Relaxed structures: R-3 BiI3(01-12) on P21/m ZrSe3(001)

2 cells of BiI3(01-12) on 6 of ZrSe3(001), with [2-1-10] along [010]; the film is strained by −0.5% and −1.1% in the plane and +0.8% along its normal. The learned potential PET-MAD placed the film on the substrate, for up to three pairs of terminations. DFT then relaxed up to 6 Å on each side of the interface, with the rest of the substrate held and the rest of the film rigid, and the same atoms of each slab alone.

The interface (16 Bi, 48 I, 108 Se and 36 Zr atoms), relaxed in r2SCAN+rVV10:
208
Lattice="7.522 0 0 0 16.253 0 0 0 64" pbc="T T F"
Se 0.942 5.232 7.646
Se 4.703 5.232 7.646
Se 0.942 10.65 7.646
Se 4.703 10.65 7.646
Se 0.942 16.068 7.646
Se 4.703 16.068 7.646
Se 0.933 2.155 7.671
Se 4.694 2.155 7.671
Se 0.933 7.573 7.671
Se 4.694 7.573 7.671
Se 0.933 12.99 7.671
Se 4.694 12.99 7.671
Zr 2.818 0.978 9.292
Zr 6.579 0.978 9.292
Zr 2.818 6.396 9.292
Zr 6.579 6.396 9.292
Zr 2.818 11.813 9.292
Zr 6.579 11.813 9.292
Se 2.821 3.69 10.279
Se 6.582 3.69 10.279
Se 2.821 9.107 10.279
Se 6.582 9.107 10.279
Se 2.821 14.525 10.279
Se 6.582 14.525 10.279
Se 0.939 0.977 11.274
Se 4.7 0.977 11.274
Se 0.939 6.395 11.274
Se 4.7 6.395 11.274
Se 0.939 11.813 11.274
Se 4.7 11.813 11.274
Zr 0.94 3.688 12.26
Zr 4.701 3.688 12.26
Zr 0.94 9.106 12.26
Zr 4.701 9.106 12.26
Zr 0.94 14.524 12.26
Zr 4.701 14.524 12.26
Se 2.821 2.49 13.865
Se 6.582 2.49 13.865
Se 2.821 4.844 13.922
Se 6.582 4.844 13.922
Se 2.821 7.908 13.865
Se 6.582 7.908 13.865
Se 2.821 10.261 13.922
Se 6.582 10.261 13.922
Se 2.821 13.325 13.865
Se 6.582 13.325 13.865
Se 2.821 15.679 13.922
Se 6.582 15.679 13.922
Se 0.94 1.056 17.101
Se 4.701 1.056 17.101
Se 0.94 6.474 17.101
Se 4.701 6.474 17.101
Se 0.94 11.892 17.101
Se 4.701 11.892 17.101
Se 0.94 3.41 17.159
Se 4.701 3.41 17.159
Se 0.94 8.828 17.159
Se 4.701 8.828 17.159
Se 0.94 14.245 17.159
Se 4.701 14.245 17.159
Zr 2.821 2.211 18.763
Zr 6.582 2.211 18.763
Zr 2.821 7.629 18.763
Zr 6.582 7.629 18.763
Zr 2.821 13.047 18.763
Zr 6.582 13.047 18.763
Se 2.821 4.924 19.736
Se 6.582 4.924 19.736
Se 2.821 10.342 19.736
Se 6.582 10.342 19.736
Se 2.821 15.76 19.736
Se 6.582 15.76 19.736
Se 0.94 2.209 20.752
Se 4.701 2.209 20.752
Se 0.94 7.627 20.752
Se 4.701 7.627 20.752
Se 0.94 13.045 20.752
Se 4.701 13.045 20.752
Zr 0.94 4.922 21.724
Zr 4.701 4.922 21.724
Zr 0.94 10.34 21.724
Zr 4.701 10.34 21.724
Zr 0.94 15.758 21.724
Zr 4.701 15.758 21.724
Se 2.821 3.724 23.329
Se 6.582 3.724 23.329
Se 2.821 9.141 23.329
Se 6.582 9.141 23.329
Se 2.821 14.559 23.329
Se 6.582 14.559 23.329
Se 2.821 0.66 23.386
Se 6.582 0.66 23.386
Se 2.821 6.078 23.386
Se 6.582 6.078 23.386
Se 2.821 11.495 23.386
Se 6.582 11.495 23.386
Se 0.94 2.29 26.565
Se 4.701 2.29 26.565
Se 0.94 4.644 26.623
Se 4.701 4.644 26.623
Se 0.94 7.708 26.565
Se 4.701 7.708 26.565
Se 0.94 10.062 26.623
Se 4.701 10.062 26.623
Se 0.94 13.125 26.565
Se 4.701 13.125 26.565
Se 0.94 15.479 26.623
Se 4.701 15.479 26.623
Zr 2.821 3.445 28.227
Zr 6.582 3.445 28.227
Zr 2.821 8.863 28.227
Zr 6.582 8.863 28.227
Zr 2.821 14.281 28.227
Zr 6.582 14.281 28.227
Se 2.826 0.744 29.181
Se 6.577 0.734 29.18
Se 2.813 6.156 29.2
Se 6.569 6.152 29.206
Se 2.833 11.572 29.2
Se 6.589 11.582 29.202
Se 0.941 3.447 30.212
Se 4.697 3.448 30.218
Se 0.942 8.862 30.214
Se 4.699 8.863 30.218
Se 0.939 14.28 30.215
Se 4.708 14.28 30.22
Zr 0.942 0.738 31.159
Zr 4.701 0.739 31.176
Zr 0.924 6.144 31.187
Zr 4.683 6.147 31.196
Zr 0.964 11.585 31.188
Zr 4.71 11.585 31.197
Se 6.61 1.944 32.718
Se 6.613 10.384 32.739
Se 2.793 15.795 32.745
Se 2.833 1.885 32.847
Se 2.806 4.983 32.832
Se 2.784 7.332 32.776
Se 6.561 7.342 32.811
Se 2.844 10.397 32.828
Se 6.574 15.854 32.849
Se 6.573 4.989 32.902
Se 2.827 12.742 32.852
Se 6.598 12.726 32.905
I 4.268 14.821 35.935
I 4.311 6.753 35.997
I 5.363 2.425 36.137
I 5.378 10.509 36.176
Bi 6.613 13.006 36.839
Bi 6.626 4.89 36.87
I 0.541 15.943 37.526
I 0.556 7.813 37.562
I 1.763 3.605 37.701
I 1.749 11.732 37.701
Bi 2.862 14.483 38.63
Bi 2.877 6.351 38.654
I 4.218 0.824 39.604
I 5.634 4.828 39.6
I 4.227 8.95 39.618
I 5.622 12.975 39.574
I 0.473 1.945 41.461
I 1.752 5.867 41.49
I 0.473 10.072 41.461
I 1.752 13.994 41.49
Bi 2.997 0.407 42.389
Bi 2.997 8.534 42.389
I 4.269 3.084 43.294
I 4.269 11.21 43.294
I 5.492 7.007 43.352
I 5.492 15.133 43.352
Bi 6.755 1.554 44.261
Bi 6.755 9.681 44.261
I 1.762 0.022 45.194
I 0.477 4.223 45.16
I 1.762 8.149 45.194
I 0.477 12.349 45.16
I 5.513 1.175 47.08
I 4.234 5.38 47.051
I 5.513 9.302 47.08
I 4.234 13.506 47.051
Bi 6.758 3.842 47.978
Bi 6.758 11.968 47.978
I 1.731 2.315 48.942
I 0.508 6.518 48.884
I 1.731 10.441 48.942
I 0.508 14.645 48.884
Bi 2.994 4.989 49.851
Bi 2.994 13.115 49.851
I 4.238 7.657 50.75
I 4.238 15.784 50.75
I 5.523 3.457 50.784
I 5.523 11.583 50.784
I 0.488 0.714 52.587
I 1.744 4.625 52.645
I 0.488 8.841 52.587
I 1.744 12.752 52.645
Bi 3.138 7.207 53.611
Bi 3.138 15.333 53.611
I 4.274 1.842 54.427
I 4.274 9.969 54.427
I 5.518 5.752 54.542
I 5.518 13.879 54.542
Bi 6.943 0.579 55.295
Bi 6.943 8.705 55.295
I 0.459 3.032 56.306
I 0.459 11.158 56.306
I 1.784 6.932 56.364
I 1.784 15.058 56.364

The strained slab of R-3 BiI3(01-12) alone (16 Bi and 48 I atoms), relaxed in r2SCAN+rVV10:
64
Lattice="7.522 0 0 0 16.253 0 0 0 33.6" pbc="T T F"
I 5.494 2.417 6.63
I 4.181 6.624 6.565
I 5.494 10.544 6.631
I 4.182 14.75 6.565
Bi 6.548 4.871 7.634
Bi 6.548 12.997 7.636
I 0.448 7.819 8.363
I 0.448 15.945 8.364
I 1.69 3.598 8.483
I 1.691 11.724 8.484
Bi 2.817 6.365 9.306
Bi 2.818 14.491 9.307
I 4.214 0.814 10.275
I 5.494 4.735 10.323
I 4.214 8.94 10.275
I 5.494 12.861 10.325
I 0.458 1.978 12.143
I 0.458 10.104 12.143
I 1.736 5.9 12.172
I 1.736 14.026 12.172
Bi 2.982 0.439 13.071
Bi 2.982 8.566 13.071
I 4.254 3.116 13.976
I 5.476 7.039 14.034
I 4.254 11.242 13.976
I 5.476 15.165 14.034
Bi 6.74 1.586 14.943
Bi 6.74 9.713 14.943
I 0.462 4.255 15.842
I 0.462 12.382 15.842
I 1.747 0.054 15.877
I 1.747 8.181 15.877
I 4.219 5.412 17.733
I 4.219 13.539 17.733
I 5.497 1.208 17.762
I 5.497 9.334 17.762
Bi 6.743 3.874 18.661
Bi 6.743 12 18.661
I 1.716 2.347 19.624
I 0.493 6.551 19.566
I 1.716 10.473 19.624
I 0.493 14.677 19.566
Bi 2.978 5.021 20.533
Bi 2.978 13.147 20.533
I 4.223 7.689 21.432
I 4.223 15.816 21.432
I 5.508 3.489 21.466
I 5.508 11.615 21.466
I 0.473 0.747 23.269
I 1.728 4.658 23.327
I 0.473 8.873 23.269
I 1.728 12.784 23.327
Bi 3.123 7.239 24.293
Bi 3.123 15.366 24.293
I 4.258 1.874 25.109
I 4.258 10.001 25.109
I 5.503 5.785 25.224
I 5.503 13.911 25.224
Bi 6.928 0.611 25.977
Bi 6.928 8.738 25.977
I 0.444 3.064 26.988
I 1.769 6.964 27.047
I 0.444 11.191 26.988
I 1.769 15.091 27.047

The interface (16 Bi, 48 I, 108 Se and 36 Zr atoms), relaxed in r2SCAN+rVV10:
208
Lattice="7.522 0 0 0 16.253 0 0 0 67.2" pbc="T T F"
Se 0.933 2.155 7.378
Se 4.694 2.155 7.378
Se 0.942 5.232 7.353
Se 4.703 5.232 7.353
Se 0.933 7.573 7.378
Se 4.694 7.573 7.378
Se 0.942 10.65 7.353
Se 4.703 10.65 7.353
Se 0.933 12.99 7.378
Se 4.694 12.99 7.378
Se 0.942 16.068 7.353
Se 4.703 16.068 7.353
Zr 2.818 0.978 8.998
Zr 6.579 0.978 8.998
Zr 2.818 6.396 8.998
Zr 6.579 6.396 8.998
Zr 2.818 11.813 8.998
Zr 6.579 11.813 8.998
Se 2.821 3.69 9.985
Se 6.582 3.69 9.985
Se 2.821 9.107 9.985
Se 6.582 9.107 9.985
Se 2.821 14.525 9.985
Se 6.582 14.525 9.985
Se 0.939 0.977 10.98
Se 4.7 0.977 10.98
Se 0.939 6.395 10.98
Se 4.7 6.395 10.98
Se 0.939 11.813 10.98
Se 4.7 11.813 10.98
Zr 0.94 3.688 11.967
Zr 4.701 3.688 11.967
Zr 0.94 9.106 11.967
Zr 4.701 9.106 11.967
Zr 0.94 14.524 11.967
Zr 4.701 14.524 11.967
Se 2.821 2.49 13.571
Se 6.582 2.49 13.571
Se 2.821 4.844 13.628
Se 6.582 4.844 13.628
Se 2.821 7.908 13.571
Se 6.582 7.908 13.571
Se 2.821 10.261 13.628
Se 6.582 10.261 13.628
Se 2.821 13.325 13.571
Se 6.582 13.325 13.571
Se 2.821 15.679 13.628
Se 6.582 15.679 13.628
Se 0.94 1.056 16.808
Se 4.701 1.056 16.808
Se 0.94 6.474 16.808
Se 4.701 6.474 16.808
Se 0.94 11.892 16.808
Se 4.701 11.892 16.808
Se 0.94 3.41 16.865
Se 4.701 3.41 16.865
Se 0.94 8.828 16.865
Se 4.701 8.828 16.865
Se 0.94 14.245 16.865
Se 4.701 14.245 16.865
Zr 2.821 2.211 18.469
Zr 6.582 2.211 18.469
Zr 2.821 7.629 18.469
Zr 6.582 7.629 18.469
Zr 2.821 13.047 18.469
Zr 6.582 13.047 18.469
Se 2.821 4.924 19.442
Se 6.582 4.924 19.442
Se 2.821 10.342 19.442
Se 6.582 10.342 19.442
Se 2.821 15.76 19.442
Se 6.582 15.76 19.442
Se 0.94 2.209 20.458
Se 4.701 2.209 20.458
Se 0.94 7.627 20.458
Se 4.701 7.627 20.458
Se 0.94 13.045 20.458
Se 4.701 13.045 20.458
Zr 0.94 4.922 21.431
Zr 4.701 4.922 21.431
Zr 0.94 10.34 21.431
Zr 4.701 10.34 21.431
Zr 0.94 15.758 21.431
Zr 4.701 15.758 21.431
Se 2.821 3.724 23.035
Se 6.582 3.724 23.035
Se 2.821 9.141 23.035
Se 6.582 9.141 23.035
Se 2.821 14.559 23.035
Se 6.582 14.559 23.035
Se 2.821 0.66 23.092
Se 6.582 0.66 23.092
Se 2.821 6.078 23.092
Se 6.582 6.078 23.092
Se 2.821 11.495 23.092
Se 6.582 11.495 23.092
Se 0.94 2.29 26.272
Se 4.701 2.29 26.272
Se 0.94 4.644 26.329
Se 4.701 4.644 26.329
Se 0.94 7.708 26.272
Se 4.701 7.708 26.272
Se 0.94 10.062 26.329
Se 4.701 10.062 26.329
Se 0.94 13.125 26.272
Se 4.701 13.125 26.272
Se 0.94 15.479 26.329
Se 4.701 15.479 26.329
Zr 2.821 3.445 27.933
Zr 6.582 3.445 27.933
Zr 2.821 8.863 27.933
Zr 6.582 8.863 27.933
Zr 2.821 14.281 27.933
Zr 6.582 14.281 27.933
Se 2.822 0.738 28.918
Se 6.583 0.738 28.917
Se 2.818 6.158 28.898
Se 6.584 6.159 28.897
Se 2.819 11.572 28.895
Se 6.585 11.571 28.894
Se 0.94 3.443 29.923
Se 4.702 3.444 29.921
Se 0.94 8.861 29.923
Se 4.702 8.861 29.922
Se 0.94 14.28 29.922
Se 4.702 14.279 29.921
Zr 0.941 0.736 30.91
Zr 4.703 0.736 30.909
Zr 0.938 6.159 30.887
Zr 4.703 6.168 30.879
Zr 0.939 11.568 30.884
Zr 4.704 11.558 30.875
Se 2.831 4.966 32.473
Se 6.567 4.968 32.477
Se 2.818 10.405 32.535
Se 6.587 10.403 32.536
Se 6.567 12.749 32.485
Se 2.834 12.751 32.479
Se 2.822 15.811 32.547
Se 6.584 15.811 32.548
Se 2.822 1.906 32.553
Se 6.584 1.907 32.553
Se 2.818 7.311 32.552
Se 6.586 7.313 32.553
I 1.14 4.497 35.638
I 1.171 13.181 35.636
I 4.906 5.879 37.423
I 4.883 14.166 37.443
Bi 0.046 4.536 38.249
Bi 0.037 12.841 38.206
I 1.128 7.071 39.167
I 2.36 11.04 39.295
I 1.089 15.289 39.339
I 2.395 2.847 39.408
Bi 3.776 5.47 40.285
Bi 3.762 13.613 40.285
I 4.88 0.092 41.146
I 4.859 8.221 41.122
I 6.154 4.03 41.246
I 6.138 12.139 41.181
I 1.105 1.262 43.024
I 1.105 9.388 43.024
I 2.384 5.184 43.053
I 2.384 13.31 43.053
Bi 3.63 7.849 43.952
Bi 3.63 15.976 43.952
I 4.901 2.4 44.857
I 6.124 6.323 44.915
I 4.901 10.526 44.857
I 6.124 14.449 44.915
Bi 7.387 0.87 45.824
Bi 7.387 8.997 45.824
I 1.109 3.539 46.723
I 1.109 11.665 46.723
I 2.395 7.465 46.757
I 2.395 15.591 46.757
I 6.145 0.491 48.643
I 4.866 4.696 48.614
I 6.145 8.618 48.643
I 4.866 12.822 48.614
Bi 7.391 3.158 49.541
Bi 7.391 11.284 49.541
I 1.14 5.834 50.447
I 1.14 13.961 50.447
I 2.363 1.631 50.505
I 2.363 9.757 50.505
Bi 3.626 4.305 51.414
Bi 3.626 12.431 51.414
I 6.156 2.772 52.347
I 4.87 6.973 52.313
I 6.156 10.899 52.347
I 4.87 15.1 52.313
I 1.075 0.026 54.191
I 2.361 3.954 54.221
I 1.075 8.152 54.191
I 2.361 12.081 54.221
Bi 3.472 6.699 55.075
Bi 3.472 14.826 55.075
I 4.859 1.159 56.062
I 6.117 5.058 56.114
I 4.859 9.286 56.062
I 6.117 13.185 56.114
Bi 7.181 7.543 57.208
Bi 7.181 15.669 57.208
I 2.356 6.173 57.905
I 2.356 14.3 57.905
I 6.167 7.349 59.856
I 6.167 15.475 59.856

The strained slab of R-3 BiI3(01-12) alone (16 Bi and 48 I atoms), relaxed in r2SCAN+rVV10:
64
Lattice="7.522 0 0 0 16.253 0 0 0 38.4" pbc="T T F"
I 1.072 4.819 7.044
I 1.073 12.947 7.044
I 4.898 6.003 8.975
I 4.898 14.131 8.975
Bi 0.058 4.651 9.685
Bi 0.058 12.778 9.684
I 1.134 7.13 10.734
I 1.134 15.257 10.735
I 2.39 2.904 10.825
I 2.39 11.032 10.825
Bi 3.783 5.491 11.809
Bi 3.783 13.618 11.808
I 4.875 0.11 12.652
I 6.178 4.034 12.692
I 4.875 8.236 12.653
I 6.178 12.161 12.69
I 1.103 1.291 14.539
I 1.103 9.417 14.539
I 2.382 5.213 14.568
I 2.382 13.339 14.568
Bi 3.627 7.879 15.466
Bi 3.627 16.005 15.466
I 4.899 2.429 16.372
I 6.122 6.352 16.43
I 4.899 10.556 16.372
I 6.122 14.479 16.43
Bi 7.385 0.9 17.339
Bi 7.385 9.026 17.339
I 1.107 3.568 18.237
I 1.107 11.695 18.237
I 2.392 7.494 18.272
I 2.392 15.62 18.272
I 4.864 4.725 20.129
I 4.864 12.852 20.129
I 6.143 0.521 20.158
I 6.143 8.647 20.158
Bi 7.388 3.187 21.056
Bi 7.388 11.313 21.056
I 2.361 1.66 22.02
I 1.138 5.864 21.961
I 2.361 9.787 22.02
I 1.138 13.99 21.961
Bi 3.624 4.334 22.929
Bi 3.624 12.46 22.929
I 4.868 7.003 23.827
I 4.868 15.129 23.827
I 6.153 2.802 23.862
I 6.153 10.928 23.862
I 1.073 0.055 25.706
I 2.359 3.983 25.736
I 1.073 8.182 25.706
I 2.359 12.11 25.736
Bi 3.47 6.729 26.59
Bi 3.47 14.855 26.59
I 4.857 1.188 27.576
I 6.115 5.088 27.628
I 4.857 9.315 27.576
I 6.115 13.214 27.628
Bi 7.178 7.572 28.722
Bi 7.178 15.699 28.722
I 2.353 6.202 29.419
I 2.353 14.329 29.419
I 6.164 7.378 31.371
I 6.164 15.505 31.371
